Relaxed structures from a DFT study of gaseous CuCp(CO); name: carbonyl(cyclopentadienyl)copper

They can include metastable forms and fragments. An ion may have rearranged or come apart. Learned potentials proposed many of the starting structures.

The neutral form of CuCp(CO) (6 C, 1 Cu, 5 H and 1 O atoms, singlet), relaxed in ωB97X-D3(BJ):
13
pbc="F F F"
Cu 0.202 -0.366 -0.96
C -0.081 -0.854 1.158
C -1.258 -0.215 0.668
C -0.902 1.098 0.241
C 0.496 1.272 0.467
C 1.003 0.065 1.034
H -0.023 -1.86 1.574
H -2.259 -0.648 0.643
H -1.583 1.846 -0.167
H 1.071 2.175 0.263
H 2.034 -0.115 1.339
C 0.543 -0.999 -2.611
O 0.757 -1.398 -3.651

The cation of CuCp(CO) (6 C, 1 Cu, 5 H and 1 O atoms, charge +1, doublet), relaxed in ωB97X-D3(BJ):
13
pbc="F F F"
Cu 0.207 -0.285 -1.049
C -0.088 -0.843 1.146
C -1.285 -0.196 0.673
C -0.936 1.102 0.306
C 0.522 1.278 0.535
C 1.026 0.089 1.037
H -0.026 -1.861 1.539
H -2.283 -0.634 0.655
H -1.611 1.878 -0.06
H 1.077 2.203 0.364
H 2.053 -0.11 1.344
C 0.568 -1.075 -2.747
O 0.777 -1.546 -3.742

The anion of CuCp(CO) (6 C, 1 Cu, 5 H and 1 O atoms, charge -1, doublet), relaxed in ωB97X-D3(BJ):
13
pbc="F F F"
Cu 0.462 -0.231 -1.27
C -0.799 1.093 0.766
C 0.606 1.129 0.561
C 1.109 -0.202 0.751
C -0.007 -1.043 1.053
C -1.17 -0.236 1.068
H -1.479 1.943 0.663
H 1.209 2.021 0.375
H 2.162 -0.492 0.789
H 0.039 -2.116 1.257
H -2.191 -0.595 1.225
C -0.108 -0.524 -3.047
O 0.168 -0.746 -4.191
